Relaxed structures from a DFT study of interstitial H in amorphous In-Zn oxide (In:Zn = 5:1)

They can include metastable forms and reference structures, such as a clean host or a free molecule. Learned potentials proposed many of the starting structures, and made any amorphous part.

A periodic cell (HIn60O102Zn12, charge +1), relaxed in r2SCAN:
175
Lattice="13.2563 0 0 0 13.2563 0 0 0 13.2563" pbc="T T T"
In 7.991 5.522 0.006
O 3.209 12.31 0.021
O 2.389 1.987 0.098
O 10.037 1.575 0.199
In 1.551 8.316 0.17
In 11.926 6.129 0.31
In 0.93 3.481 0.678
O 10.763 11.962 0.671
O 9.87 5.949 0.923
O 7.355 7.373 0.864
O 11.374 8.178 0.92
In 11.874 0.644 0.96
In 3.993 5.273 1.035
O 3.106 9.674 0.975
O 7.753 3.659 1.141
O 0.236 9.844 1.062
In 4.185 1.188 1.167
Zn 9.338 8.221 1.165
O 0.667 13.05 1.182
O 2.729 6.968 1.256
In 1.767 11.283 1.4
In 6.323 11.158 1.557
O 13.028 2.26 1.901
O 2.321 4.276 1.948
In 9.263 2.332 2.018
O 4.811 3.249 1.97
O 12.938 5.184 2.012
O 5.281 12.915 2.372
Zn 1.415 5.983 2.622
In 3.632 8.471 2.577
O 10.546 0.689 2.735
O 4.828 6.537 2.745
O 7.952 11.759 2.678
In 12.359 8.64 2.822
O 5.702 9.365 2.755
In 10.065 11.766 2.754
O 2.981 1.256 2.893
In 6.766 7.295 2.902
In 6.601 3.716 3.005
O 0.959 7.816 3.016
O 8.773 7.851 3.036
O 10.669 9.821 3.039
In 0.898 0.764 3.082
O 10.284 3.819 3.146
In 9.667 5.829 3.068
O 7.59 1.885 3.227
O 2.517 11.169 3.345
In 12.325 3.674 3.361
O 7.634 5.438 3.503
In 3.34 3.357 3.569
O 12.782 12.407 3.578
In 6.998 0.001 3.773
O 11.222 7.079 4.045
In 3.784 12.787 4.095
O 2.469 5.322 4.319
O 12.894 1.893 4.498
O 5.124 4.165 4.57
O 3.253 8.349 4.63
In 11.397 0.366 4.748
In 9.721 8.782 4.659
In 0.854 11.266 4.713
In 4.191 6.426 4.814
In 6.057 9.711 4.817
O 10.146 12.024 4.828
Zn 1.354 8.039 4.926
O 13.056 9.372 4.915
O 5.478 11.675 4.903
O 1.856 13.165 4.943
O 2.219 2.761 5.283
O 12.677 4.588 5.266
O 5.92 7.693 5.31
O 8.027 9.857 5.305
O 4.767 0.89 5.507
O 7.794 0.068 5.682
O 8.048 3.641 6.045
In 1.453 4.638 6.038
In 11.812 6.47 6.004
In 0.81 1.226 6.169
O 10.531 1.732 6.18
O 9.563 7.032 6.158
In 6.104 4.385 6.363
O 0.96 6.675 6.364
In 8.955 11.437 6.39
Zn 11.667 3.319 6.463
O 10.314 9.677 6.598
O 12.619 12.947 6.61
In 3.593 2.103 6.724
O 1.22 10.72 6.706
In 8.491 1.775 6.787
In 5.908 12.817 6.751
O 4.34 5.883 6.86
In 12.411 9.725 6.938
In 8.957 5.22 7.085
O 10.989 4.887 7.389
O 12.981 2.419 7.548
O 7.04 5.839 7.512
In 5.673 7.434 7.522
O 12.131 7.761 7.647
O 5.023 3.208 7.671
O 7.286 11.545 7.736
O 2.275 0.892 7.793
O 2.25 3.804 7.832
In 9.108 8.281 7.799
In 2.865 10.306 7.859
O 4.472 11.748 7.915
In 11.32 0.722 8.027
O 6.935 0.993 8.031
O 9.979 12.182 8.191
Zn 0.504 12.254 8.164
O 7.119 8.667 8.321
In 0.775 7.094 8.42
O 4.372 8.907 8.387
O 9.522 1.526 8.741
In 3.81 4.889 8.723
O 12.553 10.742 8.769
O 1.626 8.877 9.021
In 1.142 2.107 9.124
O 7.651 3.627 9.07
O 9.242 6.284 9.074
In 6.113 10.393 9.081
O 1.947 11.574 9.318
In 8.251 12.95 9.289
O 12.904 0.469 9.395
In 5.995 2.333 9.358
In 11.107 5.423 9.531
O 13.091 5.744 9.631
O 5.313 6.177 9.634
O 9.644 9.153 9.558
O 2.486 6.317 9.712
In 3.661 12.707 9.709
In 10.728 10.84 9.764
In 7.332 5.571 9.896
O 5.366 0.513 10.192
In 3.397 8.21 10.183
O 4.586 3.608 10.307
O 7.565 11.263 10.404
In 9.026 2.762 10.469
O 10.91 3.579 10.468
In 0.636 10.245 10.492
O 4.518 10.811 10.495
O 2.484 0.941 10.678
O 1.172 3.306 10.778
O 10.399 12.489 11.01
O 8.066 0.981 11.099
Zn 12.242 13.075 11.093
O 11.902 9.647 11.236
In 1.15 5.416 11.264
H 11.841 7.284 11.33
In 9.448 8.096 11.259
O 11.045 6.722 11.438
Zn 12.406 2.937 11.454
Zn 4.638 5.76 11.486
O 7.713 6.984 11.501
In 3.263 2.742 11.6
O 7.84 4.139 11.647
O 2.207 9.347 11.658
Zn 6.288 0.295 11.867
O 4.523 7.777 11.877
O 0.292 11.826 11.856
Zn 7.663 10.614 12.173
O 12.762 1.263 12.342
O 2.983 4.828 12.327
In 1.506 0.204 12.446
In 3.991 10.405 12.44
O 0.343 6.99 12.458
O 12.888 4.414 12.631
In 9.232 13.116 12.623
O 5.244 1.786 12.724
Zn 6.243 7.969 12.673
O 9.214 9.5 12.816
Zn 6.433 3.276 12.929
O 5.694 5.167 13.056
O 6.002 9.981 13.101
O 7.307 12.404 13.129
In 11.652 10.142 13.212

A periodic cell (HIn60O102Zn12, charge +1), relaxed in HSE06:
175
Lattice="13.2563 0 0 0 13.2563 0 0 0 13.2563" pbc="T T T"
O 2.403 1.989 0.093
O 10.043 1.544 0.22
In 1.558 8.306 0.192
In 11.945 6.137 0.317
In 0.934 3.479 0.698
O 10.788 11.936 0.686
O 7.362 7.342 0.838
O 9.891 5.963 0.909
O 11.385 8.205 0.925
In 11.889 0.631 0.975
In 3.987 5.27 1.032
O 3.115 9.649 0.991
Zn 9.348 8.218 1.127
O 0.264 9.845 1.056
In 4.218 1.27 1.203
O 7.771 3.682 1.154
O 0.678 13.045 1.198
O 2.745 6.964 1.275
In 1.787 11.276 1.397
In 6.339 11.179 1.547
O 13.044 2.252 1.908
O 2.339 4.268 1.949
In 9.274 2.329 2.013
O 4.831 3.281 1.997
O 12.944 5.155 2.005
O 5.299 12.933 2.37
Zn 1.42 5.973 2.625
In 3.696 8.45 2.557
O 10.557 0.683 2.729
O 7.955 11.771 2.674
O 4.86 6.542 2.76
In 12.338 8.652 2.833
O 5.741 9.36 2.754
In 10.066 11.767 2.759
O 2.998 1.28 2.897
In 6.791 7.294 2.857
In 6.627 3.733 3.019
In 9.676 5.835 3.043
O 0.888 7.775 3.014
O 8.782 7.864 3.01
In 0.913 0.765 3.086
O 10.293 3.827 3.114
O 10.681 9.839 3.095
O 7.597 1.893 3.204
O 2.511 11.228 3.34
In 12.323 3.667 3.359
O 7.657 5.457 3.494
In 3.36 3.384 3.588
O 12.795 12.428 3.604
In 7.016 0.013 3.763
O 11.191 7.072 4.064
In 3.791 12.805 4.093
O 2.502 5.325 4.322
O 12.887 1.903 4.491
O 5.161 4.161 4.581
O 3.238 8.335 4.571
In 11.398 0.375 4.743
In 9.707 8.774 4.659
In 0.874 11.296 4.723
In 4.202 6.452 4.828
In 6.077 9.723 4.808
O 10.106 12.075 4.82
Zn 1.347 8.037 4.902
O 13.085 9.408 4.916
O 5.47 11.67 4.901
O 1.859 13.201 4.939
O 2.22 2.779 5.275
O 12.678 4.595 5.261
O 8.035 9.854 5.313
O 5.874 7.746 5.372
O 4.736 0.869 5.539
O 7.764 0.093 5.677
In 1.458 4.649 6.024
In 11.806 6.465 6.002
O 8.042 3.65 6.101
In 0.785 1.242 6.158
O 10.518 1.73 6.176
O 9.543 7.061 6.183
In 6.093 4.379 6.392
O 0.988 6.67 6.368
In 8.957 11.445 6.382
Zn 11.655 3.326 6.467
O 10.318 9.693 6.587
O 12.61 12.962 6.605
In 3.561 2.096 6.721
O 1.248 10.743 6.708
In 5.901 12.809 6.747
In 8.482 1.772 6.794
O 4.351 5.878 6.864
In 12.414 9.737 6.92
In 8.947 5.254 7.088
O 10.975 4.906 7.379
O 12.961 2.419 7.545
O 7.029 5.838 7.525
In 5.665 7.435 7.543
O 12.162 7.773 7.594
O 4.999 3.186 7.658
O 7.283 11.536 7.708
O 2.227 0.914 7.775
O 2.236 3.82 7.811
In 9.078 8.327 7.781
In 2.867 10.316 7.881
O 4.482 11.746 7.949
In 11.307 0.713 8.012
O 6.929 0.975 8.039
O 9.967 12.177 8.2
Zn 0.51 12.258 8.162
O 7.105 8.673 8.337
In 0.772 7.101 8.408
O 4.356 8.9 8.404
O 9.517 1.524 8.726
In 3.789 4.88 8.717
O 12.557 10.736 8.754
O 1.62 8.875 9.024
In 1.11 2.097 9.111
O 7.592 3.595 9.109
O 9.231 6.245 9.088
In 6.099 10.406 9.069
In 5.949 2.308 9.345
O 1.957 11.574 9.33
In 8.241 12.94 9.278
O 12.88 0.471 9.38
In 11.096 5.406 9.537
O 9.689 9.125 9.54
O 13.064 5.793 9.643
O 5.303 6.13 9.641
O 2.472 6.312 9.71
In 10.746 10.825 9.759
In 3.674 12.679 9.77
In 7.319 5.544 9.898
O 5.36 0.512 10.22
In 3.375 8.199 10.182
O 4.524 3.565 10.28
O 7.553 11.258 10.375
In 9.006 2.751 10.452
O 10.886 3.575 10.477
In 0.65 10.249 10.494
O 4.526 10.802 10.515
O 2.47 0.923 10.687
O 1.148 3.306 10.744
O 10.425 12.441 11.028
O 8.108 0.956 11.093
Zn 12.258 13.072 11.091
In 9.423 8.072 11.225
O 11.935 9.657 11.233
In 1.129 5.414 11.257
H 11.818 7.303 11.315
O 11.035 6.735 11.44
Zn 12.382 2.933 11.482
Zn 4.611 5.758 11.486
O 7.705 6.962 11.482
In 3.197 2.748 11.575
O 7.854 4.134 11.658
O 2.198 9.319 11.666
Zn 6.323 0.312 11.883
O 4.524 7.784 11.856
O 0.304 11.826 11.85
Zn 7.65 10.61 12.15
O 2.955 4.825 12.32
O 12.758 1.251 12.356
In 3.981 10.366 12.443
In 1.513 0.189 12.463
O 0.359 6.969 12.496
O 12.905 4.407 12.64
In 9.265 13.1 12.616
Zn 6.251 7.962 12.65
O 5.293 1.771 12.772
O 9.181 9.462 12.77
Zn 6.44 3.293 12.944
O 5.67 5.165 13.054
O 5.993 9.989 13.116
O 7.354 12.385 13.121
In 11.706 10.151 13.199
O 3.17 12.239 13.239
In 8.014 5.513 13.25

A periodic cell (HIn60O102Zn12, charge +1), relaxed in r2SCAN:
175
Lattice="13.2563 0 0 0 13.2563 0 0 0 13.2563" pbc="T T T"
O 2.39 1.96 0.102
O 10.029 1.565 0.189
In 11.9 6.154 0.187
In 1.619 8.264 0.191
O 10.732 11.883 0.634
In 0.925 3.492 0.695
O 11.344 8.329 0.811
O 7.43 7.387 0.898
In 11.853 0.621 0.954
In 4.013 5.267 1.042
O 3.172 9.627 0.969
O 7.803 3.736 1.149
O 9.934 6.006 1.093
O 0.377 9.811 1.142
In 4.22 1.291 1.19
O 0.657 12.969 1.168
O 2.756 6.945 1.319
Zn 9.404 8.153 1.288
In 1.897 11.27 1.425
In 6.302 11.168 1.537
O 13.02 2.219 1.875
In 9.267 2.338 2.01
O 4.83 3.277 1.988
O 2.346 4.254 1.953
O 12.948 5.125 1.96
O 5.268 12.941 2.336
Zn 1.398 5.946 2.618
In 3.692 8.46 2.592
O 7.962 11.781 2.604
O 10.539 0.654 2.708
O 5.718 9.382 2.75
O 4.86 6.523 2.764
In 12.315 8.601 2.799
In 10.073 11.726 2.757
O 2.977 1.265 2.889
In 6.788 7.28 2.922
In 6.62 3.74 3.008
O 0.882 7.747 3.023
In 0.892 0.74 3.054
O 8.774 7.823 3.131
O 10.652 9.783 3.093
O 7.573 1.886 3.179
O 10.283 3.77 3.196
In 9.667 5.786 3.193
In 12.333 3.659 3.352
O 2.573 11.149 3.376
In 3.338 3.362 3.597
O 7.629 5.429 3.61
O 12.777 12.382 3.567
In 7.013 13.252 3.735
O 11.229 7.054 4.088
In 3.788 12.815 4.095
O 2.456 5.308 4.333
O 12.91 1.871 4.473
O 5.12 4.165 4.579
O 3.208 8.323 4.616
In 11.404 0.365 4.734
In 9.726 8.757 4.734
In 0.858 11.243 4.7
In 4.174 6.422 4.817
In 6.083 9.746 4.801
O 10.144 12.034 4.822
Zn 1.312 7.997 4.91
O 13.054 9.371 4.923
O 5.504 11.718 4.864
O 1.845 13.147 4.92
O 8.047 9.914 5.246
O 2.208 2.75 5.293
O 12.661 4.564 5.27
O 5.9 7.732 5.282
O 4.731 0.923 5.514
O 7.791 0.099 5.646
In 1.426 4.62 6.045
O 8.074 3.665 6.052
In 11.802 6.448 6.059
In 0.816 1.205 6.157
O 10.546 1.738 6.161
O 9.574 7.026 6.202
In 6.137 4.425 6.343
O 0.921 6.652 6.375
In 8.95 11.449 6.38
Zn 11.657 3.335 6.503
O 12.609 12.943 6.615
In 8.5 1.785 6.733
O 10.296 9.69 6.659
O 1.195 10.748 6.724
In 5.891 12.865 6.722
In 3.585 2.144 6.756
O 4.34 5.919 6.865
In 12.406 9.729 6.943
In 8.976 5.199 7.168
O 12.992 2.399 7.54
O 11.015 4.888 7.457
O 7.049 5.879 7.495
In 5.687 7.463 7.48
O 5.04 3.26 7.655
O 12.123 7.785 7.677
O 7.265 11.596 7.678
O 2.283 0.885 7.8
O 2.267 3.802 7.829
In 9.132 8.247 7.878
In 2.851 10.31 7.854
O 4.456 11.758 7.891
In 11.317 0.747 8.018
O 6.915 1.051 7.994
O 7.117 8.727 8.227
Zn 0.486 12.243 8.17
O 9.961 12.214 8.174
In 0.745 7.064 8.434
O 4.363 8.916 8.371
O 9.498 1.551 8.7
In 3.832 4.908 8.717
O 12.512 10.728 8.812
O 1.619 8.853 8.992
In 6.099 10.419 9.002
In 1.139 2.097 9.118
O 7.659 3.718 9.09
O 9.257 6.294 9.064
In 8.222 13.022 9.236
In 6.012 2.399 9.341
O 1.927 11.552 9.345
O 12.895 0.449 9.396
O 13.094 5.702 9.641
O 9.531 9.166 9.646
In 11.092 5.433 9.716
O 5.328 6.213 9.668
O 2.487 6.301 9.703
In 10.631 10.853 9.729
In 3.655 12.708 9.706
In 7.377 5.684 9.966
O 5.326 0.588 10.168
In 3.412 8.166 10.15
O 4.569 3.622 10.3
O 7.568 11.319 10.291
In 9.034 2.804 10.444
O 10.97 3.455 10.394
In 0.607 10.172 10.436
O 4.567 10.85 10.483
O 2.452 0.893 10.703
O 1.206 3.281 10.771
O 10.355 12.498 11.002
O 8.034 1.043 11.064
Zn 12.2 13.052 11.064
In 1.15 5.397 11.268
O 11.685 9.588 11.274
In 9.822 8.135 11.375
Zn 12.437 2.886 11.453
Zn 4.638 5.772 11.498
O 7.842 7.116 11.536
In 3.258 2.726 11.595
O 10.747 6.342 11.629
O 2.167 9.298 11.63
O 7.889 4.203 11.658
Zn 6.241 0.398 11.844
O 4.547 7.859 11.878
O 0.153 11.684 11.895
Zn 7.38 10.713 12.017
O 12.763 1.185 12.332
O 2.998 4.83 12.333
In 3.983 10.306 12.382
In 1.487 0.153 12.457
O 0.4 6.953 12.506
O 12.905 4.372 12.601
Zn 6.332 7.945 12.643
In 9.169 13.161 12.58
O 5.258 1.887 12.73
Zn 6.472 3.385 12.935
O 8.953 9.594 12.851
O 5.714 5.246 13.059
O 5.975 9.972 13.108
H 9.554 10.313 13.109
O 7.24 12.455 13.073
In 8.175 5.597 13.225
In 12.048 10.331 13.166
O 3.162 12.211 13.18

A periodic cell (HIn60O102Zn12, charge +1), relaxed in HSE06:
175
Lattice="13.2563 0 0 0 13.2563 0 0 0 13.2563" pbc="T T T"
O 2.401 1.961 0.099
O 10.039 1.545 0.212
In 11.915 6.153 0.182
In 1.613 8.258 0.211
In 0.926 3.49 0.715
O 10.756 11.873 0.655
O 11.354 8.343 0.831
O 7.454 7.36 0.867
In 11.867 0.611 0.972
In 4.001 5.266 1.035
O 3.173 9.606 0.983
O 9.962 6.006 1.081
O 0.387 9.813 1.126
In 4.242 1.355 1.217
O 7.823 3.759 1.157
O 0.671 12.968 1.183
O 2.765 6.943 1.329
Zn 9.415 8.149 1.268
In 1.901 11.259 1.419
In 6.315 11.185 1.533
O 13.037 2.209 1.884
In 9.276 2.34 2.007
O 4.849 3.31 2.009
O 2.362 4.247 1.951
O 12.96 5.094 1.961
O 5.285 12.958 2.334
Zn 1.401 5.941 2.62
In 3.742 8.44 2.571
O 7.96 11.789 2.61
O 10.547 0.65 2.708
O 5.75 9.378 2.744
O 4.889 6.535 2.773
In 12.297 8.613 2.809
In 10.069 11.73 2.764
O 2.995 1.287 2.893
In 6.813 7.274 2.87
In 6.644 3.755 3.017
O 0.823 7.721 3.019
In 0.907 0.74 3.062
O 8.78 7.836 3.111
O 10.665 9.804 3.143
O 7.579 1.894 3.156
O 10.295 3.778 3.17
In 9.681 5.791 3.169
In 12.333 3.651 3.353
O 2.558 11.208 3.368
In 3.359 3.389 3.61
O 7.655 5.445 3.588
O 12.789 12.403 3.592
In 7.024 0.009 3.728
O 11.203 7.049 4.106
In 3.792 12.833 4.093
O 2.491 5.318 4.332
O 12.901 1.877 4.468
O 5.155 4.167 4.585
O 3.2 8.313 4.561
In 11.402 0.37 4.731
In 9.713 8.751 4.736
In 0.873 11.274 4.715
In 4.19 6.449 4.827
In 6.099 9.755 4.787
O 10.103 12.079 4.817
Zn 1.31 8.002 4.888
O 13.083 9.404 4.929
O 5.492 11.712 4.862
O 1.847 13.181 4.92
O 2.209 2.768 5.28
O 12.669 4.569 5.264
O 5.858 7.779 5.337
O 8.05 9.909 5.255
O 4.702 0.9 5.546
O 7.757 0.124 5.642
In 1.436 4.635 6.024
In 0.79 1.223 6.146
O 8.061 3.666 6.099
In 11.802 6.444 6.056
O 10.532 1.734 6.157
O 9.557 7.055 6.219
In 6.121 4.416 6.372
O 0.939 6.649 6.375
In 8.953 11.447 6.377
Zn 11.649 3.34 6.499
O 12.601 12.954 6.609
In 8.49 1.78 6.742
In 3.552 2.136 6.75
O 10.3 9.697 6.652
O 1.22 10.767 6.73
In 5.885 12.854 6.72
O 4.35 5.912 6.867
In 12.409 9.735 6.931
In 8.968 5.231 7.149
O 10.998 4.905 7.433
O 12.964 2.392 7.541
O 7.042 5.877 7.498
In 5.679 7.462 7.497
O 5.013 3.235 7.643
O 12.149 7.792 7.633
O 7.263 11.584 7.655
O 2.23 0.907 7.779
O 2.252 3.819 7.804
In 9.105 8.268 7.872
In 2.854 10.321 7.878
O 4.465 11.758 7.929
In 11.306 0.738 8.002
O 6.909 1.029 8.007
Zn 0.495 12.247 8.171
O 9.952 12.208 8.184
O 7.102 8.722 8.256
In 0.742 7.069 8.423
O 4.346 8.909 8.384
O 9.494 1.543 8.69
In 3.811 4.898 8.709
O 12.522 10.718 8.803
O 1.61 8.851 8.998
In 6.089 10.425 8.994
In 1.107 2.086 9.106
O 7.598 3.686 9.126
O 9.249 6.269 9.063
In 8.214 13.011 9.229
In 5.965 2.373 9.33
O 12.872 0.447 9.385
O 1.939 11.55 9.362
O 9.576 9.155 9.624
In 11.079 5.429 9.723
O 13.069 5.752 9.656
O 5.325 6.164 9.672
O 2.477 6.297 9.7
In 10.654 10.848 9.723
In 3.674 12.674 9.776
In 7.37 5.662 9.963
In 3.387 8.16 10.148
O 5.324 0.583 10.202
O 4.505 3.578 10.269
O 7.548 11.318 10.273
In 9.011 2.796 10.422
O 10.936 3.468 10.415
In 0.615 10.175 10.44
O 4.576 10.83 10.505
O 2.442 0.875 10.714
O 1.176 3.276 10.74
O 10.375 12.456 11.023
O 8.073 1.023 11.063
Zn 12.214 13.047 11.067
In 1.132 5.391 11.26
In 9.821 8.129 11.35
O 11.7 9.591 11.278
Zn 12.412 2.882 11.475
Zn 4.609 5.767 11.491
O 7.854 7.099 11.514
In 3.205 2.725 11.578
O 10.756 6.358 11.632
O 2.157 9.269 11.637
O 7.902 4.207 11.663
O 4.554 7.871 11.85
Zn 6.277 0.426 11.867
O 0.161 11.68 11.893
Zn 7.371 10.726 12.009
O 12.761 1.174 12.345
O 2.97 4.823 12.32
In 3.979 10.262 12.388
In 1.49 0.143 12.473
O 0.418 6.926 12.54
O 12.921 4.362 12.61
Zn 6.346 7.927 12.615
In 9.201 13.158 12.576
O 5.292 1.888 12.769
O 8.961 9.575 12.814
Zn 6.475 3.415 12.955
O 5.679 5.254 13.055
O 5.975 9.984 13.121
H 9.565 10.289 13.06
O 3.121 12.144 13.142
O 7.288 12.448 13.072
In 8.223 5.589 13.204
In 12.058 10.335 13.161

A periodic cell (HIn60O102Zn12, charge -1), relaxed in r2SCAN:
175
Lattice="13.2563 0 0 0 13.2563 0 0 0 13.2563" pbc="T T T"
O 2.54 1.956 0.064
H 11.194 4.103 0.059
O 10.074 1.59 0.182
In 11.797 6.052 0.174
In 1.483 8.234 0.164
In 1.023 3.439 0.652
O 10.763 11.95 0.699
O 7.353 7.453 0.884
O 11.387 8.172 0.889
In 11.916 0.567 1.04
In 4.055 5.295 1.025
O 3.087 9.618 0.954
O 0.235 9.832 1.035
O 7.792 3.707 1.146
O 9.789 6.094 1.068
In 4.277 1.247 1.193
Zn 9.335 8.201 1.188
O 0.733 13.043 1.222
O 2.761 6.968 1.258
In 1.798 11.25 1.358
In 6.344 11.181 1.529
O 12.999 5.084 1.832
O 13.101 2.237 1.911
O 2.389 4.264 1.919
In 9.293 2.387 1.982
O 4.872 3.276 1.981
O 5.314 12.931 2.369
Zn 1.421 5.966 2.512
In 3.654 8.466 2.562
O 10.537 0.708 2.734
O 7.961 11.77 2.679
O 4.849 6.549 2.768
In 12.325 8.611 2.796
O 5.691 9.415 2.751
In 10.067 11.765 2.784
O 3.034 1.256 2.888
In 6.77 7.331 2.912
In 6.643 3.736 3.032
O 0.908 7.766 2.983
In 0.944 0.795 3.12
O 8.755 7.894 3.098
O 10.671 9.825 3.071
O 7.626 1.896 3.205
O 10.291 3.84 3.169
In 9.642 5.852 3.163
In 12.338 3.684 3.295
O 2.523 11.204 3.326
In 3.385 3.381 3.554
O 7.615 5.47 3.567
O 12.767 12.449 3.571
In 7.022 0.02 3.767
O 11.218 7.09 4.077
In 3.786 12.822 4.106
O 2.504 5.383 4.24
O 12.876 1.919 4.517
O 5.143 4.128 4.614
O 3.228 8.37 4.605
In 9.717 8.792 4.708
In 0.85 11.28 4.675
In 11.397 0.409 4.761
In 4.204 6.466 4.84
In 6.066 9.76 4.81
Zn 1.33 8.042 4.875
O 13.053 9.4 4.888
O 5.473 11.722 4.916
O 10.147 12.066 4.852
O 1.845 13.177 4.956
O 2.157 2.75 5.14
O 12.634 4.616 5.207
O 5.924 7.753 5.3
O 8.036 9.934 5.271
O 4.732 0.942 5.54
O 7.781 0.106 5.687
In 1.417 4.704 5.879
O 8.027 3.666 6.059
In 11.786 6.482 6.057
In 0.825 1.276 6.198
O 10.541 1.779 6.194
O 9.569 7.021 6.198
O 0.885 6.723 6.318
In 6.089 4.434 6.43
In 8.957 11.453 6.413
Zn 11.707 3.355 6.479
O 10.309 9.683 6.633
O 12.616 13.009 6.634
In 3.559 2.252 6.683
O 1.205 10.763 6.681
In 8.496 1.802 6.779
In 5.886 12.875 6.764
O 4.399 5.906 6.863
In 12.428 9.738 6.929
In 8.984 5.178 7.187
O 11.026 4.893 7.446
O 2.382 3.941 7.492
O 7.085 5.892 7.532
In 5.681 7.449 7.545
O 13.004 2.461 7.606
O 12.123 7.805 7.685
O 7.275 11.584 7.735
O 2.287 1 7.804
O 5.028 3.231 7.765
In 2.85 10.349 7.84
In 9.134 8.246 7.876
O 4.456 11.797 7.922
In 11.341 0.792 8.056
O 6.949 1.007 8.052
O 9.996 12.191 8.196
Zn 0.481 12.288 8.164
O 7.123 8.721 8.288
O 4.37 8.953 8.327
In 0.771 7.101 8.413
O 9.509 1.518 8.722
In 3.75 4.804 8.837
O 12.551 10.766 8.761
O 7.763 3.703 9.008
O 1.61 8.921 8.974
O 9.292 6.313 9.095
In 6.09 10.422 9.067
In 1.135 2.128 9.233
O 1.925 11.609 9.302
In 8.281 12.954 9.29
O 12.918 0.503 9.426
In 6.094 2.358 9.376
O 13.166 5.654 9.572
O 5.31 6.215 9.618
O 2.519 6.418 9.644
O 9.557 9.201 9.635
In 11.157 5.393 9.704
In 3.621 12.74 9.722
In 10.735 10.836 9.763
In 7.353 5.617 9.92
O 2.245 3.638 10.085
In 3.415 8.26 10.138
O 5.278 0.588 10.237
In 9.042 2.792 10.44
O 10.965 3.439 10.448
O 7.453 11.36 10.433
O 5.007 3.69 10.522
In 0.63 10.258 10.492
O 4.443 10.771 10.453
O 2.418 0.972 10.714
O 10.379 12.498 10.995
O 8.06 1.018 11.074
Zn 12.226 13.122 11.122
In 1.322 5.348 11.164
O 11.89 9.66 11.225
In 9.649 8.021 11.294
Zn 4.748 5.81 11.497
O 7.739 7.054 11.501
In 3.491 2.73 11.577
O 7.907 4.19 11.636
O 10.808 6.379 11.561
O 2.138 9.267 11.65
Zn 6.312 0.263 11.838
O 4.567 7.9 11.844
O 0.285 11.847 11.845
O 0.288 3.824 12.093
Zn 7.739 10.596 12.146
Zn 11.761 3.024 12.176
O 3.169 4.866 12.331
O 12.671 1.228 12.433
In 3.993 10.3 12.415
In 1.51 0.218 12.48
O 0.412 6.7 12.581
Zn 6.315 8.02 12.627
In 9.251 13.142 12.623
O 5.377 1.78 12.771
O 9.267 9.502 12.802
Zn 6.494 3.344 12.863
O 5.801 5.253 13.097
O 6.035 10.021 13.075
O 7.354 12.405 13.123
In 11.623 10.125 13.208
O 3.192 12.208 13.194
In 8.045 5.592 13.254
